Relaxed structures: Cmcm LaRh(010) on F-43m InAs(100)

9 cells of LaRh(010) on 8 of InAs(100), with [001] along [001]; the film is strained by +2.3% and −1.0% in the plane and −0.8% along its normal. The learned potential PET-MAD placed the film on the substrate, for up to three pairs of terminations. DFT then relaxed up to 6 Å on each side of the interface, with the rest of the substrate held and the rest of the film rigid, and the same atoms of each slab alone.

The interface (64 As, 64 In, 36 La and 36 Rh atoms), relaxed in r2SCAN+rVV10:
200
Lattice="8.6093 8.6093 0 -8.6093 8.6093 0 0 0 46.08" pbc="T T F"
In -4.298 4.301 6.645
In -8.603 8.605 6.645
In 0.006 8.605 6.645
In -4.298 12.91 6.645
As -1.806 4.308 6.771
As 1.816 4.307 6.77
As -6.111 8.613 6.771
As -2.489 8.612 6.77
As 2.499 8.613 6.771
As 6.12 8.612 6.77
As -1.806 12.917 6.771
As 1.816 12.917 6.77
In -2.152 2.154 8.37
In 2.153 2.156 8.371
In -6.457 6.458 8.37
In -2.151 6.461 8.371
In 2.152 6.458 8.37
In 6.458 6.461 8.371
In -2.152 10.763 8.37
In 2.153 10.765 8.371
As 0 2.145 9.906
As -4.305 6.45 9.906
As 0 6.464 9.907
As 4.304 6.45 9.906
As -4.304 10.768 9.907
As 0 10.755 9.906
As 4.305 10.768 9.907
As 0 15.073 9.907
In 0 0 11.416
In -4.305 4.305 11.416
In 0 4.305 11.416
In 4.305 4.305 11.416
In -4.305 8.609 11.416
In 0 8.609 11.416
In 4.305 8.609 11.416
In 0 12.914 11.416
As -2.152 4.305 12.938
As 2.152 4.305 12.938
As -6.457 8.609 12.938
As -2.152 8.609 12.938
As 2.152 8.609 12.938
As 6.457 8.609 12.938
As -2.152 12.914 12.938
As 2.152 12.914 12.938
In -2.152 2.152 14.46
In 2.152 2.152 14.46
In -6.457 6.457 14.46
In -2.152 6.457 14.46
In 2.152 6.457 14.46
In 6.457 6.457 14.46
In -2.152 10.762 14.46
In 2.152 10.762 14.46
As 0 2.152 15.982
As -4.305 6.457 15.982
As 0 6.457 15.982
As 4.305 6.457 15.982
As -4.305 10.762 15.982
As 0 10.762 15.982
As 4.305 10.762 15.982
As 0 15.066 15.982
In 0 0 17.504
In -4.305 4.305 17.504
In 0 4.305 17.504
In 4.305 4.305 17.504
In -4.305 8.609 17.504
In 0 8.609 17.504
In 4.305 8.609 17.504
In 0 12.914 17.504
As -2.152 4.305 19.026
As 2.152 4.305 19.026
As -6.457 8.609 19.026
As -2.152 8.609 19.026
As 2.152 8.609 19.026
As 6.457 8.609 19.026
As -2.152 12.914 19.026
As 2.152 12.914 19.026
In -2.152 2.152 20.547
In 2.152 2.152 20.547
In -6.457 6.457 20.547
In -2.152 6.457 20.547
In 2.152 6.457 20.547
In 6.457 6.457 20.547
In -2.152 10.762 20.547
In 2.152 10.762 20.547
As 0 2.152 22.069
As -4.305 6.457 22.069
As 0 6.457 22.069
As 4.305 6.457 22.069
As -4.305 10.762 22.069
As 0 10.762 22.069
As 4.305 10.762 22.069
As 0 15.066 22.069
In 0 0 23.591
In -4.305 4.305 23.591
In 0 4.305 23.591
In 4.305 4.305 23.591
In -4.305 8.609 23.591
In 0 8.609 23.591
In 4.305 8.609 23.591
In 0 12.914 23.591
As 6.464 8.908 25.02
As 2.15 12.768 25.013
As 2.157 4.024 25.105
As 2.13 8.461 25.094
As -2.134 12.787 25.08
As -2.155 4.555 25.199
As -6.424 8.611 25.193
As -2.192 8.661 25.242
In 6.561 6.586 26.101
In 2.234 6.236 26.504
In 1.996 10.647 26.525
In 2.147 14.867 26.494
In -2.19 2.4 26.697
In -2.194 10.742 26.944
In -2.428 6.638 27.006
In 2.035 2.109 27.059
As 4.656 5.885 27.769
As -0.03 15.589 27.81
As 4.144 10.645 27.964
As 0.131 11.204 28.296
As -4.603 6.051 28.538
As -0.497 2.81 28.718
In 1.009 5.468 28.84
As -4.242 10.697 28.832
In 4.604 8.232 28.907
In -6.421 8.305 28.889
In -1.395 13.546 28.853
As -0.845 7.59 28.983
La 1.557 13.646 30.396
La 7.673 8.061 30.625
La 1.582 8.419 30.606
La 1.757 2.515 30.734
La 4.406 5.324 30.749
La -1.473 5.089 30.795
La -3.864 8.128 30.756
La 4.6 11.005 30.833
La -1.282 10.865 30.851
Rh -4.219 5.236 31.028
Rh -1.192 2.291 31.169
Rh -4.045 11.05 31.347
Rh 1.662 5.338 31.435
Rh -6.945 8.114 31.487
Rh -1.188 8.061 31.46
Rh 4.562 8.155 31.533
Rh -1.177 13.819 31.492
Rh 1.696 10.993 31.732
Rh 0.222 3.754 33.277
Rh -2.734 6.546 33.304
Rh -5.446 9.596 33.309
Rh 6.123 9.556 33.282
Rh 3.271 12.554 33.274
Rh 0.26 15.24 33.32
Rh 3.077 6.729 33.355
Rh 0.148 9.495 33.438
Rh -2.695 12.41 33.388
La 0.24 0.954 33.931
La -5.517 6.655 33.886
La 0.223 6.663 33.919
La 5.996 6.668 33.946
La -2.615 3.776 33.996
La 3.108 3.823 33.992
La -2.666 9.535 34.026
La 3.104 9.537 33.975
La 0.262 12.442 33.958
La 0.242 3.801 36.456
La -2.628 6.671 36.456
La 3.112 6.671 36.456
La -5.497 9.54 36.456
La 0.242 9.54 36.456
La 5.982 9.54 36.456
La -2.628 12.41 36.456
La 3.112 12.41 36.456
La 0.242 15.28 36.456
Rh 0.244 0.934 36.983
Rh -2.626 3.804 36.983
Rh 3.114 3.804 36.983
Rh -5.495 6.673 36.983
Rh 0.244 6.673 36.983
Rh 5.984 6.673 36.983
Rh -2.626 9.543 36.983
Rh 3.114 9.543 36.983
Rh 0.244 12.413 36.983
Rh 1.692 2.353 38.972
Rh -1.178 5.223 38.972
Rh 4.562 5.223 38.972
Rh -4.048 8.092 38.972
Rh 1.692 8.092 38.972
Rh 7.431 8.092 38.972
Rh -1.178 10.962 38.972
Rh 4.562 10.962 38.972
Rh 1.692 13.832 38.972
La -1.186 2.357 39.554
La -4.056 5.226 39.554
La 1.684 5.226 39.554
La -6.926 8.096 39.554
La -1.186 8.096 39.554
La 4.553 8.096 39.554
La -4.056 10.966 39.554
La 1.684 10.966 39.554
La -1.186 13.836 39.554

The strained slab of Cmcm LaRh(010) alone (36 La and 36 Rh atoms), relaxed in r2SCAN+rVV10:
72
Lattice="8.6093 8.6093 0 -8.6093 8.6093 0 0 0 22.4" pbc="T T F"
La -0.747 3.246 6.739
La 2.21 6.028 6.719
La -3.616 6.117 6.739
La -0.659 8.894 6.716
La -6.485 8.983 6.741
La 4.966 8.988 6.737
La -3.531 11.764 6.716
La 2.096 11.857 6.735
La -0.775 14.727 6.739
Rh 2.375 2.993 7.378
Rh -0.505 5.857 7.376
Rh 5.208 5.901 7.364
Rh -3.372 8.731 7.376
Rh 2.335 8.772 7.364
Rh 7.612 9.243 7.383
Rh -0.533 11.635 7.363
Rh 4.739 12.104 7.381
Rh 1.871 14.975 7.385
Rh 0.715 1.776 9.293
Rh -2.162 4.644 9.294
Rh 3.604 4.641 9.277
Rh -5.027 7.514 9.295
Rh 0.734 7.503 9.277
Rh 6.454 7.525 9.287
Rh -2.137 10.376 9.277
Rh 3.583 10.392 9.289
Rh 0.709 13.259 9.288
La 0.766 4.597 9.918
La -2.102 7.467 9.918
La 3.627 7.474 9.921
La -4.972 10.337 9.918
La 0.757 10.342 9.919
La 6.398 10.445 9.923
La -2.114 13.213 9.92
La 3.526 13.313 9.921
La 0.659 16.183 9.922
La 0.723 1.769 12.423
La -2.147 4.638 12.423
La 3.593 4.638 12.423
La -5.017 7.508 12.423
La 0.723 7.508 12.423
La 6.462 7.508 12.423
La -2.147 10.378 12.423
La 3.593 10.378 12.423
La 0.723 13.248 12.423
Rh 0.725 4.641 12.95
Rh -2.145 7.511 12.95
Rh 3.595 7.511 12.95
Rh -5.014 10.381 12.95
Rh 0.725 10.381 12.95
Rh 6.465 10.381 12.95
Rh -2.145 13.25 12.95
Rh 3.595 13.25 12.95
Rh 0.725 16.12 12.95
Rh -0.697 3.19 14.939
Rh -3.567 6.06 14.939
Rh 2.173 6.06 14.939
Rh -6.437 8.93 14.939
Rh -0.697 8.93 14.939
Rh 5.042 8.93 14.939
Rh -3.567 11.8 14.939
Rh 2.173 11.8 14.939
Rh -0.697 14.669 14.939
La 2.164 3.194 15.522
La -0.705 6.064 15.522
La 5.034 6.064 15.522
La -3.575 8.934 15.522
La 2.164 8.934 15.522
La 7.904 8.934 15.522
La -0.705 11.804 15.522
La 5.034 11.804 15.522
La 2.164 14.673 15.522

The interface (64 As, 64 In, 36 La and 36 Rh atoms), relaxed in r2SCAN+rVV10:
200
Lattice="8.6093 8.6093 0 -8.6093 8.6093 0 0 0 48" pbc="T T F"
As 2.148 4.309 6.733
As -2.156 8.614 6.733
As 6.453 8.614 6.733
As 2.148 12.918 6.733
In 2.151 2.656 8.649
In -2.154 6.961 8.649
In 6.456 6.961 8.649
In 2.151 11.265 8.649
In 2.152 5.948 8.664
In -2.152 10.253 8.664
In 6.457 10.253 8.664
In 2.152 14.557 8.664
As 0.004 2.158 10.103
As -4.301 6.463 10.103
As -0.005 6.462 10.102
As 4.309 6.463 10.103
As -4.31 10.766 10.102
As 0.004 10.767 10.103
As 4.299 10.766 10.102
As -0.005 15.071 10.102
In -4.281 4.311 11.651
In -0.024 4.31 11.651
In -8.585 8.616 11.651
In -4.329 8.615 11.651
In 0.024 8.616 11.651
In 4.28 8.615 11.651
In -4.281 12.92 11.651
In -0.025 12.92 11.651
As -2.152 4.305 13.163
As 2.152 4.305 13.163
As -6.457 8.609 13.163
As -2.152 8.609 13.163
As 2.152 8.609 13.163
As 6.457 8.609 13.163
As -2.152 12.914 13.163
As 2.152 12.914 13.163
In -2.152 2.152 14.685
In 2.152 2.152 14.685
In -6.457 6.457 14.685
In -2.152 6.457 14.685
In 2.152 6.457 14.685
In 6.457 6.457 14.685
In -2.152 10.762 14.685
In 2.152 10.762 14.685
As 0 2.152 16.207
As -4.305 6.457 16.207
As 0 6.457 16.207
As 4.305 6.457 16.207
As -4.305 10.762 16.207
As 0 10.762 16.207
As 4.305 10.762 16.207
As 0 15.066 16.207
In 0 0 17.729
In -4.305 4.305 17.729
In 0 4.305 17.729
In 4.305 4.305 17.729
In -4.305 8.609 17.729
In 0 8.609 17.729
In 4.305 8.609 17.729
In 0 12.914 17.729
As -2.152 4.305 19.251
As 2.152 4.305 19.251
As -6.457 8.609 19.251
As -2.152 8.609 19.251
As 2.152 8.609 19.251
As 6.457 8.609 19.251
As -2.152 12.914 19.251
As 2.152 12.914 19.251
In -2.152 2.152 20.773
In 2.152 2.152 20.773
In -6.457 6.457 20.773
In -2.152 6.457 20.773
In 2.152 6.457 20.773
In 6.457 6.457 20.773
In -2.152 10.762 20.773
In 2.152 10.762 20.773
As 0 2.152 22.294
As -4.305 6.457 22.294
As 0 6.457 22.294
As 4.305 6.457 22.294
As -4.305 10.762 22.294
As 0 10.762 22.294
As 4.305 10.762 22.294
As 0 15.066 22.294
In 0 0 23.816
In -4.305 4.305 23.816
In 0 4.305 23.816
In 4.305 4.305 23.816
In -4.305 8.609 23.816
In 0 8.609 23.816
In 4.305 8.609 23.816
In 0 12.914 23.816
As -2.152 4.305 25.338
As 2.152 4.305 25.338
As -6.457 8.609 25.338
As -2.152 8.609 25.338
As 2.152 8.609 25.338
As 6.457 8.609 25.338
As -2.152 12.914 25.338
As 2.152 12.914 25.338
In 2.156 6.464 26.673
In -2.094 2.163 26.795
In -2.212 10.773 26.802
In 2.14 10.794 26.776
In -2.358 6.431 26.903
In -1.946 15.037 26.903
In -6.457 10.727 26.961
In 2.154 15.051 27.162
As 4.293 6.434 28.055
As 0.016 6.468 28.058
As -0.012 10.838 28.203
As 4.306 10.813 28.178
As -0.106 2.041 28.499
As -4.2 10.63 28.5
As -4.201 6.396 28.874
As -0.102 14.99 28.871
In -0.219 8.588 29.543
In 4.545 8.563 29.518
In 0.21 4.434 29.624
In 4.103 4.405 29.64
In -3.734 3.844 30.119
In 7.537 8.71 30.226
In -0.537 12.444 30.198
In -3.219 8.745 30.263
As 2.159 8.976 31.048
As 2.148 3.201 31.137
As 5.182 6.045 31.528
As -0.884 6.075 31.539
La -6.47 8.983 32.375
La -3.773 6.135 32.525
La 2.162 6.119 32.459
La 2.189 11.718 32.535
La -0.744 3.094 32.553
La 5.03 9.008 32.641
La -3.546 11.735 32.628
La -0.565 14.762 32.575
La -0.727 9.014 32.67
Rh 4.91 11.904 32.768
Rh 7.97 8.951 32.918
Rh -0.587 11.897 32.853
Rh -3.689 8.931 32.958
Rh 2.163 14.762 33.468
Rh 2.089 3.175 33.584
Rh 2.183 8.939 33.555
Rh -0.821 5.919 33.946
Rh 5.225 6.136 33.946
Rh -2.508 4.295 35.009
Rh 0.576 1.552 35.11
Rh -2.101 10.421 35.067
Rh 3.8 10.629 35.082
Rh -4.931 7.655 35.198
Rh 6.803 7.782 35.158
Rh 0.671 13.101 35.156
Rh 0.711 7.551 35.345
Rh 3.618 4.551 35.371
La -2.227 7.588 35.826
La -4.983 10.354 35.831
La 0.723 10.418 35.847
La -2.049 13.182 35.847
La 3.524 13.269 35.816
La 0.798 16.119 35.836
La 0.782 4.565 35.853
La 3.563 7.526 35.87
La 6.476 10.383 35.891
La 0.738 1.763 38.374
La -2.132 4.633 38.374
La 3.608 4.633 38.374
La -5.002 7.503 38.374
La 0.738 7.503 38.374
La 6.478 7.503 38.374
La -2.132 10.372 38.374
La 3.608 10.372 38.374
La 0.738 13.242 38.374
Rh 0.74 4.635 38.902
Rh -2.13 7.505 38.902
Rh 3.61 7.505 38.902
Rh -4.999 10.375 38.902
Rh 0.74 10.375 38.902
Rh 6.48 10.375 38.902
Rh -2.13 13.245 38.902
Rh 3.61 13.245 38.902
Rh 0.74 16.114 38.902
Rh -0.682 3.185 40.891
Rh -3.552 6.054 40.891
Rh 2.188 6.054 40.891
Rh -6.422 8.924 40.891
Rh -0.682 8.924 40.891
Rh 5.057 8.924 40.891
Rh -3.552 11.794 40.891
Rh 2.188 11.794 40.891
Rh -0.682 14.664 40.891
La 2.179 3.189 41.473
La -0.69 6.058 41.473
La 5.049 6.058 41.473
La -3.56 8.928 41.473
La 2.18 8.928 41.473
La 7.919 8.928 41.473
La -0.69 11.798 41.473
La 5.049 11.798 41.473
La 2.18 14.668 41.473
